Relaxed structures from a DFT study of NH2 adsorbed on Ge(100)-(2×1), with one OH and one H on each dimer, and every OH on the same side of the row

They can include metastable forms and reference structures, such as a clean host or a free molecule. Learned potentials proposed many of the starting structures, and made any amorphous part.

A slab (Ge56H26NO4, net moment 1 μB), relaxed in r2SCAN+rVV10 with the first 32 atoms held:
87
Lattice="11.3135 0 0 0 11.3135 0 0 0 28" pbc="T T F"
H 3.679 0.85 5.012
H 9.329 0.845 5
H 4.81 1.982 5.005
H 10.466 1.981 5.005
H 0.845 3.673 5
H 6.507 3.678 5.011
H 1.98 4.81 5.005
H 7.639 4.811 5.005
H 3.673 6.502 5
H 9.335 6.507 5.012
H 4.809 7.638 5.005
H 10.467 7.639 5.005
H 0.85 9.335 5.012
H 6.502 9.33 5
H 1.982 10.467 5.005
H 7.637 10.466 5.005
Ge 2.828 0 5.94
Ge 8.485 0 5.94
Ge 0 2.828 5.94
Ge 5.657 2.828 5.94
Ge 2.828 5.657 5.94
Ge 8.485 5.657 5.94
Ge 0 8.485 5.94
Ge 5.657 8.485 5.94
Ge 1.414 1.414 7.354
Ge 7.071 1.414 7.354
Ge 4.243 4.243 7.354
Ge 9.899 4.243 7.354
Ge 1.414 7.071 7.354
Ge 7.071 7.071 7.354
Ge 4.243 9.899 7.354
Ge 9.899 9.899 7.354
Ge 11.288 0.026 8.766
Ge 2.81 2.833 8.765
Ge 8.512 2.805 8.756
Ge 0.012 5.651 8.757
Ge 5.636 5.678 8.757
Ge 2.849 8.469 8.758
Ge 8.481 8.502 8.765
Ge 5.66 11.298 8.758
Ge 4.217 1.383 10.13
Ge 7.08 4.242 10.077
Ge 9.922 7.089 10.13
Ge 1.417 9.906 10.094
Ge 1.398 4.237 10.214
Ge 4.241 7.076 10.24
Ge 7.075 9.91 10.215
Ge 9.899 1.42 10.263
Ge 5.673 2.811 11.432
Ge 8.493 5.651 11.458
Ge 0.053 8.507 11.512
Ge 2.789 11.279 11.537
Ge 8.465 0.002 11.694
Ge 11.309 2.856 11.706
Ge 2.817 5.629 11.652
Ge 5.685 8.494 11.663
Ge 4.322 4.169 12.93
Ge 1.456 1.379 13.048
Ge 7.001 1.499 13.014
Ge 9.811 4.316 13.03
Ge 7.131 6.997 12.977
Ge 1.369 7.077 13.012
Ge 9.959 9.844 13.002
Ge 4.232 9.95 13.01
Ge 3.376 2.332 14.235
Ge 6.166 5.119 14.216
Ge 9.008 7.959 14.225
Ge 5.141 0.533 14.27
Ge 7.947 3.363 14.293
Ge 10.786 6.173 14.28
Ge 2.722 8.593 14.355
Ge 11.304 0.001 14.465
O 10.13 1.246 15.069
H 1.734 9.579 15.061
H 9.417 0.829 15.569
H 5.51 0.173 15.721
H 11.151 5.816 15.731
N 3.675 7.644 15.685
H 8.233 3.06 15.768
H 4.968 6.262 15.779
O 2.944 2.85 15.9
O 5.64 5.547 15.875
O 8.573 8.543 15.874
H 3.613 3.461 16.235
H 3.005 7.194 16.304
H 4.176 8.314 16.264
H 8.077 7.872 16.356

A slab (Ge56H26NO4, net moment 1 μB), relaxed in r2SCAN+rVV10 with the first 32 atoms held:
87
Lattice="11.3135 0 0 0 11.3135 0 0 0 28" pbc="T T F"
H 3.679 0.85 5.012
H 9.329 0.845 5
H 4.81 1.982 5.005
H 10.466 1.981 5.005
H 0.845 3.673 5
H 6.507 3.678 5.011
H 1.98 4.81 5.005
H 7.639 4.811 5.005
H 3.673 6.502 5
H 9.335 6.507 5.012
H 4.809 7.638 5.005
H 10.467 7.639 5.005
H 0.85 9.335 5.012
H 6.502 9.33 5
H 1.982 10.467 5.005
H 7.637 10.466 5.005
Ge 2.828 0 5.94
Ge 8.485 0 5.94
Ge 0 2.828 5.94
Ge 5.657 2.828 5.94
Ge 2.828 5.657 5.94
Ge 8.485 5.657 5.94
Ge 0 8.485 5.94
Ge 5.657 8.485 5.94
Ge 1.414 1.414 7.354
Ge 7.071 1.414 7.354
Ge 4.243 4.243 7.354
Ge 9.899 4.243 7.354
Ge 1.414 7.071 7.354
Ge 7.071 7.071 7.354
Ge 4.243 9.899 7.354
Ge 9.899 9.899 7.354
Ge 11.289 0.026 8.765
Ge 2.809 2.834 8.762
Ge 8.515 2.806 8.755
Ge 0.006 5.653 8.76
Ge 5.635 5.68 8.758
Ge 2.849 8.471 8.761
Ge 8.481 8.5 8.764
Ge 5.661 11.293 8.757
Ge 4.214 1.379 10.122
Ge 7.086 4.249 10.074
Ge 9.919 7.092 10.139
Ge 1.416 9.908 10.097
Ge 1.398 4.239 10.211
Ge 4.24 7.074 10.244
Ge 7.072 9.9 10.216
Ge 9.902 1.419 10.26
Ge 5.685 2.799 11.41
Ge 8.486 5.657 11.474
Ge 0.067 8.499 11.517
Ge 2.79 11.282 11.541
Ge 11.312 2.859 11.704
Ge 2.801 5.641 11.654
Ge 5.675 8.496 11.676
Ge 8.469 11.306 11.682
Ge 4.322 4.16 12.887
Ge 7.008 1.488 12.997
Ge 9.823 4.323 13.029
Ge 7.126 7.006 13.01
Ge 1.39 7.102 13.043
Ge 9.96 9.836 12.991
Ge 4.215 9.946 13.02
Ge 1.459 1.387 13.056
Ge 3.423 2.333 14.213
Ge 6.161 5.089 14.182
Ge 9.018 7.963 14.243
Ge 5.161 0.514 14.262
Ge 7.96 3.347 14.266
Ge 10.799 6.176 14.284
Ge 2.749 8.611 14.436
Ge 11.299 11.308 14.454
O 10.142 1.238 15.098
H 1.721 9.581 15.083
H 9.409 0.814 15.561
H 5.526 0.184 15.718
H 8.219 3.05 15.748
H 11.146 5.809 15.737
H 4.341 7.183 15.668
O 5.583 5.536 15.841
O 3.234 3.088 15.852
N 3.693 7.943 15.863
O 8.611 8.586 15.882
H 4.956 4.864 16.144
H 7.969 8.021 16.327
H 2.867 2.478 16.501
H 3.084 7.641 16.615

A slab (Ge56H26NO4, net moment 1 μB), relaxed in r2SCAN+rVV10 with the first 32 atoms held:
87
Lattice="11.3135 0 0 0 11.3135 0 0 0 28" pbc="T T F"
H 3.679 0.85 5.012
H 9.329 0.845 5
H 4.81 1.982 5.005
H 10.466 1.981 5.005
H 0.845 3.673 5
H 6.507 3.678 5.011
H 1.98 4.81 5.005
H 7.639 4.811 5.005
H 3.673 6.502 5
H 9.335 6.507 5.012
H 4.809 7.638 5.005
H 10.467 7.639 5.005
H 0.85 9.335 5.012
H 6.502 9.33 5
H 1.982 10.467 5.005
H 7.637 10.466 5.005
Ge 2.828 0 5.94
Ge 8.485 0 5.94
Ge 0 2.828 5.94
Ge 5.657 2.828 5.94
Ge 2.828 5.657 5.94
Ge 8.485 5.657 5.94
Ge 0 8.485 5.94
Ge 5.657 8.485 5.94
Ge 1.414 1.414 7.354
Ge 7.071 1.414 7.354
Ge 4.243 4.243 7.354
Ge 9.899 4.243 7.354
Ge 1.414 7.071 7.354
Ge 7.071 7.071 7.354
Ge 4.243 9.899 7.354
Ge 9.899 9.899 7.354
Ge 11.294 0.02 8.761
Ge 2.806 2.849 8.76
Ge 8.511 2.817 8.76
Ge 0.016 5.628 8.76
Ge 5.639 5.681 8.763
Ge 2.854 8.47 8.759
Ge 8.461 8.506 8.761
Ge 5.669 11.289 8.759
Ge 4.233 1.407 10.091
Ge 7.083 4.252 10.098
Ge 9.891 7.059 10.09
Ge 1.431 9.912 10.095
Ge 9.902 1.421 10.246
Ge 4.245 7.079 10.249
Ge 7.059 9.893 10.248
Ge 1.409 4.237 10.251
Ge 5.682 2.804 11.429
Ge 0.024 8.456 11.426
Ge 2.818 0.019 11.494
Ge 8.472 5.686 11.502
Ge 8.474 0.008 11.678
Ge 0.004 2.822 11.723
Ge 2.833 5.652 11.687
Ge 5.646 8.491 11.726
Ge 4.323 4.145 12.934
Ge 9.982 9.824 12.911
Ge 6.998 1.474 13.009
Ge 9.831 4.312 13.024
Ge 1.354 7.123 13.013
Ge 4.164 9.986 13.027
Ge 1.483 1.36 13.078
Ge 7.114 7.016 13.082
Ge 9.061 7.999 14.226
Ge 0.502 10.74 14.232
Ge 5.144 0.524 14.289
Ge 3.4 2.332 14.287
Ge 7.96 3.336 14.265
Ge 6.152 5.086 14.252
Ge 10.81 6.167 14.302
Ge 2.309 8.992 14.272
H 5.537 0.153 15.727
H 8.329 2.96 15.712
H 2.659 8.625 15.721
O 8.835 8.769 15.849
O 3.137 2.959 15.924
O 5.634 5.504 15.919
O 11.217 11.138 15.892
H 11.188 3.308 15.983
H 10.502 10.53 16.129
H 2.166 2.88 16.173
H 4.928 4.906 16.202
H 0.161 1.754 16.429
N 0.484 2.716 16.538
H 8.39 8.192 16.479
H 0.338 2.977 17.506

A slab (Ge56H24O4), relaxed in r2SCAN+rVV10 with the first 32 atoms held:
84
Lattice="11.3135 0 0 0 11.3135 0 0 0 28" pbc="T T F"
H 3.679 0.85 5.012
H 9.329 0.845 5
H 4.81 1.982 5.005
H 10.466 1.981 5.005
H 0.845 3.673 5
H 6.507 3.678 5.011
H 1.98 4.81 5.005
H 7.639 4.811 5.005
H 3.673 6.502 5
H 9.335 6.507 5.012
H 4.809 7.638 5.005
H 10.467 7.639 5.005
H 0.85 9.335 5.012
H 6.502 9.33 5
H 1.982 10.467 5.005
H 7.637 10.466 5.005
Ge 2.828 0 5.94
Ge 8.485 0 5.94
Ge 0 2.828 5.94
Ge 5.657 2.828 5.94
Ge 2.828 5.657 5.94
Ge 8.485 5.657 5.94
Ge 0 8.485 5.94
Ge 5.657 8.485 5.94
Ge 1.414 1.414 7.354
Ge 7.071 1.414 7.354
Ge 4.243 4.243 7.354
Ge 9.899 4.243 7.354
Ge 1.414 7.071 7.354
Ge 7.071 7.071 7.354
Ge 4.243 9.899 7.354
Ge 9.899 9.899 7.354
Ge 11.291 0.025 8.754
Ge 2.81 2.84 8.767
Ge 8.505 2.819 8.759
Ge 0.015 5.634 8.758
Ge 5.635 5.681 8.76
Ge 2.859 8.466 8.759
Ge 8.47 8.502 8.764
Ge 5.66 11.296 8.762
Ge 4.222 1.395 10.124
Ge 7.075 4.254 10.096
Ge 9.906 7.067 10.104
Ge 1.427 9.915 10.077
Ge 9.903 1.423 10.24
Ge 1.416 4.245 10.24
Ge 7.051 9.889 10.232
Ge 4.249 7.071 10.255
Ge 5.674 2.811 11.444
Ge 0.075 8.459 11.435
Ge 8.477 5.672 11.487
Ge 2.804 11.286 11.522
Ge 8.456 0.015 11.655
Ge 11.3 2.852 11.703
Ge 2.815 5.663 11.694
Ge 5.642 8.503 11.719
Ge 9.937 9.777 12.861
Ge 1.496 1.407 13.045
Ge 6.993 1.474 13.015
Ge 4.317 4.163 12.957
Ge 9.824 4.332 13.027
Ge 1.432 7.203 13.047
Ge 7.125 7.019 13.053
Ge 4.101 9.895 13.066
Ge 6.195 5.074 14.245
Ge 10.858 6.18 14.249
Ge 9.08 7.959 14.225
Ge 0.209 11.009 14.221
Ge 5.143 0.464 14.257
Ge 3.42 2.3 14.273
Ge 7.981 3.322 14.281
Ge 2.671 8.63 14.697
H 1.415 9.867 14.66
H 5.524 0.153 15.714
H 8.324 2.972 15.735
H 11.171 5.834 15.715
O 10.849 0.12 15.807
O 8.86 8.77 15.832
O 2.936 2.798 15.925
O 5.752 5.346 15.978
H 5.143 6.086 16.073
H 10.19 10.77 16.064
H 3.634 3.325 16.333
H 8.596 8.156 16.525
